Relaxed surfaces of Ti6O (P-31c)

Miller indices refer to the conventional cell with roughly a = 5.1 Å, c = 9.5 Å. A slab's termination, or an adsorbate's site, needn't be the most stable one. Unless it was free, the lattice is the bulk crystal's, which may come from another functional.

A (0001) slab (4 O and 24 Ti atoms), relaxed in RPBE:
28
Lattice="5.1601 0 0 0 8.9376 0 0 0 24.2706" pbc="T T F"
O 0.01 5.957 7.608
Ti 0.863 4.492 8.577
Ti 3.508 5.95 8.611
Ti 0.86 7.428 8.569
Ti 3.409 0.054 8.705
Ti 0.816 1.49 8.688
Ti 3.408 2.932 8.715
Ti 1.711 5.985 10.824
Ti 4.274 7.463 10.831
Ti 4.31 1.504 10.923
Ti 1.693 2.964 10.88
Ti 4.318 4.431 10.85
Ti 1.722 8.932 10.871
O 2.575 7.451 12.111
O 0.005 2.982 12.16
Ti 3.43 5.973 13.347
Ti 0.869 1.516 13.446
Ti 3.466 2.994 13.439
Ti 0.858 4.463 13.399
Ti 0.887 7.433 13.39
Ti 3.422 8.9 13.42
Ti 4.331 4.522 15.565
Ti 1.764 5.959 15.583
Ti 4.333 7.401 15.555
Ti 1.717 0.023 15.693
Ti 4.232 1.482 15.66
Ti 1.72 2.959 15.702
O 2.57 1.488 16.663

A (0001) slab with H added as an adsorbate (1 H, 8 O and 48 Ti atoms), relaxed in RPBE with the first 30 atoms held:
57
Lattice="5.1601 8.9376 0 -5.1601 8.9376 0 0 0 24.2706" pbc="T T F"
O 0.01 5.957 6.358
O 0.01 14.894 6.358
Ti 0.863 4.492 7.327
Ti 0.86 7.428 7.319
Ti 0.863 13.429 7.327
Ti 0.86 16.366 7.319
Ti 0.816 1.49 7.438
Ti -1.652 5.95 7.361
Ti 0.816 10.428 7.438
Ti -1.652 14.888 7.361
Ti -1.751 8.991 7.455
Ti 3.409 8.991 7.455
Ti -1.753 11.869 7.465
Ti 3.408 11.869 7.465
Ti 1.693 2.964 9.63
Ti -0.842 4.431 9.6
Ti -3.449 5.985 9.574
Ti 1.711 5.985 9.574
Ti -0.886 7.463 9.581
Ti 4.274 7.463 9.581
Ti -3.438 8.932 9.621
Ti 1.722 8.932 9.621
Ti 1.693 11.901 9.63
Ti -0.842 13.369 9.6
Ti -0.85 1.504 9.673
Ti -0.85 10.442 9.673
O 0.005 2.982 10.91
O -2.585 7.451 10.861
O 2.575 7.451 10.861
O 0.005 11.92 10.91
Ti -1.741 5.965 12.096
Ti 3.424 5.977 12.105
Ti -4.28 7.449 12.109
Ti 0.885 7.438 12.13
Ti 0.867 1.514 12.202
Ti -1.698 3.002 12.182
Ti 0.854 4.467 12.158
Ti -1.758 8.891 12.184
Ti 3.407 8.91 12.165
Ti 0.867 10.455 12.204
Ti -1.707 11.919 12.171
Ti 0.844 13.406 12.163
Ti -0.841 4.526 14.323
Ti -3.433 6.036 14.335
Ti 1.754 5.971 14.342
Ti -0.808 7.396 14.296
Ti -0.874 13.433 14.304
Ti -0.767 16.346 14.321
Ti 1.722 8.948 14.443
Ti -0.938 10.417 14.403
Ti 4.224 10.424 14.398
Ti -3.444 11.896 14.448
Ti -3.468 8.946 14.531
Ti 1.721 11.899 14.452
O -2.588 10.432 15.426
O 2.567 10.426 15.41
H 0.852 16.354 15.447

A (0001) slab with N added as an adsorbate (1 N, 8 O and 48 Ti atoms), relaxed in RPBE with the first 30 atoms held:
57
Lattice="5.1601 8.9376 0 -5.1601 8.9376 0 0 0 24.2706" pbc="T T F"
O 0.01 5.957 6.358
O 0.01 14.894 6.358
Ti 0.863 4.492 7.327
Ti 0.86 7.428 7.319
Ti 0.863 13.429 7.327
Ti 0.86 16.366 7.319
Ti 0.816 1.49 7.438
Ti -1.652 5.95 7.361
Ti 0.816 10.428 7.438
Ti -1.652 14.888 7.361
Ti -1.751 8.991 7.455
Ti 3.409 8.991 7.455
Ti -1.753 11.869 7.465
Ti 3.408 11.869 7.465
Ti 1.693 2.964 9.63
Ti -0.842 4.431 9.6
Ti -3.449 5.985 9.574
Ti 1.711 5.985 9.574
Ti -0.886 7.463 9.581
Ti 4.274 7.463 9.581
Ti -3.438 8.932 9.621
Ti 1.722 8.932 9.621
Ti 1.693 11.901 9.63
Ti -0.842 13.369 9.6
Ti -0.85 1.504 9.673
Ti -0.85 10.442 9.673
O 0.005 2.982 10.91
O -2.585 7.451 10.861
O 2.575 7.451 10.861
O 0.005 11.92 10.91
Ti 0.857 4.467 12.14
Ti -1.731 5.978 12.114
Ti 3.417 5.978 12.119
Ti -4.279 7.441 12.139
Ti 0.879 7.443 12.125
Ti 0.87 1.523 12.188
Ti -1.691 2.995 12.179
Ti -1.737 8.905 12.156
Ti 3.404 8.922 12.161
Ti 0.871 10.456 12.185
Ti -1.705 11.912 12.177
Ti 0.856 13.404 12.153
Ti -0.824 4.518 14.32
Ti 1.708 5.967 14.321
Ti -0.818 7.413 14.309
Ti -3.431 8.981 14.408
Ti 1.709 8.956 14.436
Ti -0.925 10.421 14.402
Ti 4.229 10.418 14.404
Ti -3.443 11.903 14.443
Ti 1.73 11.879 14.417
Ti -0.818 13.455 14.417
Ti 1.709 14.903 14.449
Ti -0.819 16.338 14.405
O -2.588 10.426 15.405
O 2.569 10.427 15.407
N 0.011 14.899 15.358

A (0001) slab with N added as an adsorbate (1 N, 8 O and 48 Ti atoms), relaxed in RPBE with the first 30 atoms held:
57
Lattice="5.1601 8.9376 0 -5.1601 8.9376 0 0 0 24.2706" pbc="T T F"
O 0.01 5.957 6.358
O 0.01 14.894 6.358
Ti 0.863 4.492 7.327
Ti 0.86 7.428 7.319
Ti 0.863 13.429 7.327
Ti 0.86 16.366 7.319
Ti 0.816 1.49 7.438
Ti -1.652 5.95 7.361
Ti 0.816 10.428 7.438
Ti -1.652 14.888 7.361
Ti -1.751 8.991 7.455
Ti 3.409 8.991 7.455
Ti -1.753 11.869 7.465
Ti 3.408 11.869 7.465
Ti 1.693 2.964 9.63
Ti -0.842 4.431 9.6
Ti -3.449 5.985 9.574
Ti 1.711 5.985 9.574
Ti -0.886 7.463 9.581
Ti 4.274 7.463 9.581
Ti -3.438 8.932 9.621
Ti 1.722 8.932 9.621
Ti 1.693 11.901 9.63
Ti -0.842 13.369 9.6
Ti -0.85 1.504 9.673
Ti -0.85 10.442 9.673
O 0.005 2.982 10.91
O -2.585 7.451 10.861
O 2.575 7.451 10.861
O 0.005 11.92 10.91
Ti -1.754 5.982 12.099
Ti 3.436 5.96 12.08
Ti -4.282 7.43 12.122
Ti 0.884 7.443 12.133
Ti -1.761 8.931 12.128
Ti 0.887 13.39 12.132
Ti 0.862 1.498 12.191
Ti 0.823 4.449 12.226
Ti 3.41 8.887 12.166
Ti 0.864 10.445 12.189
Ti -1.678 11.916 12.195
Ti 3.443 11.892 12.159
Ti -0.864 7.437 14.242
Ti -0.801 13.452 14.291
Ti -0.811 16.342 14.311
Ti -0.989 4.498 14.371
Ti 1.857 6.057 14.394
Ti -3.427 8.899 14.435
Ti -0.907 10.341 14.419
Ti 4.222 10.4 14.365
Ti 1.693 14.881 14.366
Ti 1.718 8.973 14.475
Ti -3.396 11.803 14.518
Ti 1.703 11.894 14.458
N 0.845 4.521 14.901
O 2.584 10.432 15.418
O -2.549 10.326 15.46

A (11-22) slab (8 O and 48 Ti atoms), relaxed in RPBE:
56
Lattice="8.9376 0 0 0 10.873 0 0 0 21.8696" pbc="T T F"
O 7.446 0.9 7.333
O 5.96 6.337 7.333
Ti 1.52 4.789 7.431
Ti 2.949 10.225 7.431
Ti 4.474 4.852 7.495
Ti 7.47 4.88 7.477
Ti 5.937 10.317 7.477
Ti 8.933 10.289 7.495
Ti 2.983 2.394 7.733
Ti 1.486 7.831 7.733
Ti 6.036 2.392 7.822
Ti 8.887 2.367 7.817
Ti 4.519 7.804 7.817
Ti 7.37 7.829 7.822
Ti 1.502 0.618 9.623
Ti 4.446 0.593 9.607
Ti 7.438 0.585 9.605
Ti 0.023 6.03 9.607
Ti 5.968 6.021 9.605
Ti 2.966 6.054 9.623
O 2.989 2.114 9.798
O 1.48 7.55 9.798
Ti 1.514 3.612 9.942
Ti 2.954 9.048 9.942
Ti 4.453 3.606 9.981
Ti 7.455 3.606 9.989
Ti 0.016 9.043 9.981
Ti 5.952 9.043 9.989
Ti 2.986 1.83 11.881
Ti 5.983 1.825 11.928
Ti 8.922 1.83 11.888
Ti 1.483 7.267 11.881
Ti 4.485 7.267 11.888
Ti 7.423 7.261 11.928
O 7.458 3.323 12.071
O 5.949 8.759 12.071
Ti 5.971 4.819 12.246
Ti 7.435 10.255 12.246
Ti 8.915 4.843 12.263
Ti 2.97 4.852 12.265
Ti 1.499 10.288 12.265
Ti 4.492 10.28 12.263
Ti 1.568 3.044 14.047
Ti 2.901 8.481 14.047
Ti 7.451 3.042 14.137
Ti 4.419 3.069 14.053
Ti 0.05 8.506 14.053
Ti 5.955 8.479 14.137
Ti 0.005 0.584 14.374
Ti 3.001 0.556 14.393
Ti 5.988 0.648 14.439
Ti 1.468 5.993 14.393
Ti 4.464 6.021 14.374
Ti 7.418 6.084 14.439
O 2.978 4.536 14.537
O 1.491 9.973 14.537

A (11-22) slab with H added as an adsorbate (1 H, 8 O and 48 Ti atoms), relaxed in RPBE with the first 28 atoms held:
57
Lattice="8.9376 0 0 0 10.873 0 0 0 21.8696" pbc="T T F"
O 7.446 0.9 6.083
O 5.96 6.337 6.083
Ti 1.52 4.789 6.181
Ti 4.474 4.852 6.245
Ti 7.47 4.88 6.227
Ti 2.949 10.225 6.181
Ti 5.937 10.317 6.227
Ti 8.933 10.289 6.245
Ti 2.983 2.394 6.483
Ti 1.486 7.831 6.483
Ti 6.036 2.392 6.572
Ti 8.887 2.367 6.567
Ti 4.519 7.804 6.567
Ti 7.37 7.829 6.572
Ti 1.502 0.618 8.373
Ti 4.446 0.593 8.357
Ti 7.438 0.585 8.355
Ti 0.023 6.03 8.357
Ti 5.968 6.021 8.355
Ti 2.966 6.054 8.373
O 2.989 2.114 8.548
O 1.48 7.55 8.548
Ti 1.514 3.612 8.692
Ti 4.453 3.606 8.731
Ti 7.455 3.606 8.739
Ti 0.016 9.043 8.731
Ti 2.954 9.048 8.692
Ti 5.952 9.043 8.739
Ti 2.988 1.833 10.631
Ti 8.918 1.829 10.636
Ti 1.473 7.263 10.624
Ti 4.49 7.258 10.648
Ti 5.985 1.828 10.682
Ti 7.428 7.258 10.664
O 7.457 3.323 10.822
O 5.955 8.76 10.819
Ti 5.974 4.817 11.002
Ti 8.919 4.835 11.01
Ti 2.971 4.857 11.018
Ti 1.507 10.289 11.011
Ti 4.501 10.278 11.017
Ti 7.434 10.255 10.997
Ti 1.571 3.044 12.792
Ti 4.419 3.066 12.802
Ti 0.058 8.495 12.788
Ti 2.89 8.468 12.765
Ti 7.457 3.047 12.888
Ti 5.944 8.467 12.866
Ti 0.01 0.58 13.124
Ti 3.004 0.553 13.142
Ti 1.467 5.998 13.145
Ti 5.994 0.631 13.183
Ti 4.464 5.999 13.18
Ti 7.413 6.071 13.179
O 2.978 4.544 13.282
O 1.495 9.963 13.277
H 5.899 6.942 14.144

A (11-22) slab with H added as an adsorbate (1 H, 8 O and 48 Ti atoms), relaxed in RPBE with the first 28 atoms held:
57
Lattice="8.9376 0 0 0 10.873 0 0 0 21.8696" pbc="T T F"
O 7.446 0.9 6.083
O 5.96 6.337 6.083
Ti 1.52 4.789 6.181
Ti 4.474 4.852 6.245
Ti 7.47 4.88 6.227
Ti 2.949 10.225 6.181
Ti 5.937 10.317 6.227
Ti 8.933 10.289 6.245
Ti 2.983 2.394 6.483
Ti 1.486 7.831 6.483
Ti 6.036 2.392 6.572
Ti 8.887 2.367 6.567
Ti 4.519 7.804 6.567
Ti 7.37 7.829 6.572
Ti 1.502 0.618 8.373
Ti 4.446 0.593 8.357
Ti 7.438 0.585 8.355
Ti 0.023 6.03 8.357
Ti 5.968 6.021 8.355
Ti 2.966 6.054 8.373
O 2.989 2.114 8.548
O 1.48 7.55 8.548
Ti 1.514 3.612 8.692
Ti 4.453 3.606 8.731
Ti 7.455 3.606 8.739
Ti 0.016 9.043 8.731
Ti 2.954 9.048 8.692
Ti 5.952 9.043 8.739
Ti 2.994 1.824 10.628
Ti 8.916 1.837 10.639
Ti 1.511 7.275 10.632
Ti 4.489 7.251 10.627
Ti 5.974 1.824 10.67
Ti 7.433 7.276 10.667
O 7.445 3.325 10.82
O 5.951 8.757 10.828
Ti 2.939 4.838 11.012
Ti 5.962 4.822 11.006
Ti 8.898 4.85 11.003
Ti 1.461 10.287 11.024
Ti 4.467 10.262 11.004
Ti 7.414 10.271 11
Ti 1.551 3.04 12.786
Ti 4.402 3.072 12.808
Ti 0.059 8.51 12.813
Ti 7.44 3.038 12.885
Ti 5.877 8.445 12.882
Ti 2.939 8.483 12.87
Ti 2.958 0.564 13.145
Ti 8.905 0.584 13.13
Ti 1.405 5.982 13.131
Ti 5.936 0.635 13.17
Ti 4.356 6.064 13.172
Ti 7.373 6.077 13.154
O 2.946 4.532 13.282
O 1.469 9.97 13.3
H 4.413 7.819 14.052

A (11-22) slab with N added as an adsorbate (1 N, 8 O and 48 Ti atoms), relaxed in RPBE with the first 28 atoms held:
57
Lattice="8.9376 0 0 0 10.873 0 0 0 21.8696" pbc="T T F"
O 7.446 0.9 6.083
O 5.96 6.337 6.083
Ti 1.52 4.789 6.181
Ti 4.474 4.852 6.245
Ti 7.47 4.88 6.227
Ti 2.949 10.225 6.181
Ti 5.937 10.317 6.227
Ti 8.933 10.289 6.245
Ti 2.983 2.394 6.483
Ti 1.486 7.831 6.483
Ti 6.036 2.392 6.572
Ti 8.887 2.367 6.567
Ti 4.519 7.804 6.567
Ti 7.37 7.829 6.572
Ti 1.502 0.618 8.373
Ti 4.446 0.593 8.357
Ti 7.438 0.585 8.355
Ti 0.023 6.03 8.357
Ti 5.968 6.021 8.355
Ti 2.966 6.054 8.373
O 2.989 2.114 8.548
O 1.48 7.55 8.548
Ti 1.514 3.612 8.692
Ti 4.453 3.606 8.731
Ti 7.455 3.606 8.739
Ti 0.016 9.043 8.731
Ti 2.954 9.048 8.692
Ti 5.952 9.043 8.739
Ti 2.997 1.836 10.632
Ti 1.478 7.265 10.633
Ti 5.983 1.823 10.667
Ti 8.917 1.815 10.665
Ti 7.425 7.239 10.667
Ti 4.491 7.258 10.658
O 7.457 3.315 10.817
O 5.953 8.75 10.818
Ti 5.97 4.803 11.004
Ti 8.923 4.823 11.009
Ti 2.976 4.86 11.02
Ti 7.449 10.233 11.009
Ti 1.513 10.295 11.015
Ti 4.496 10.285 11.002
Ti 1.575 3.049 12.777
Ti 4.403 3.083 12.796
Ti 2.89 8.466 12.807
Ti 8.922 8.566 12.839
Ti 7.471 3.035 12.879
Ti 6.028 8.547 12.883
Ti 3.017 0.586 13.146
Ti 1.459 5.99 13.139
Ti 4.455 6.023 13.136
Ti 8.932 0.508 13.186
Ti 6.026 0.613 13.184
Ti 7.414 6.075 13.162
O 2.97 4.54 13.292
O 1.53 9.979 13.284
N 7.448 9.99 13.261
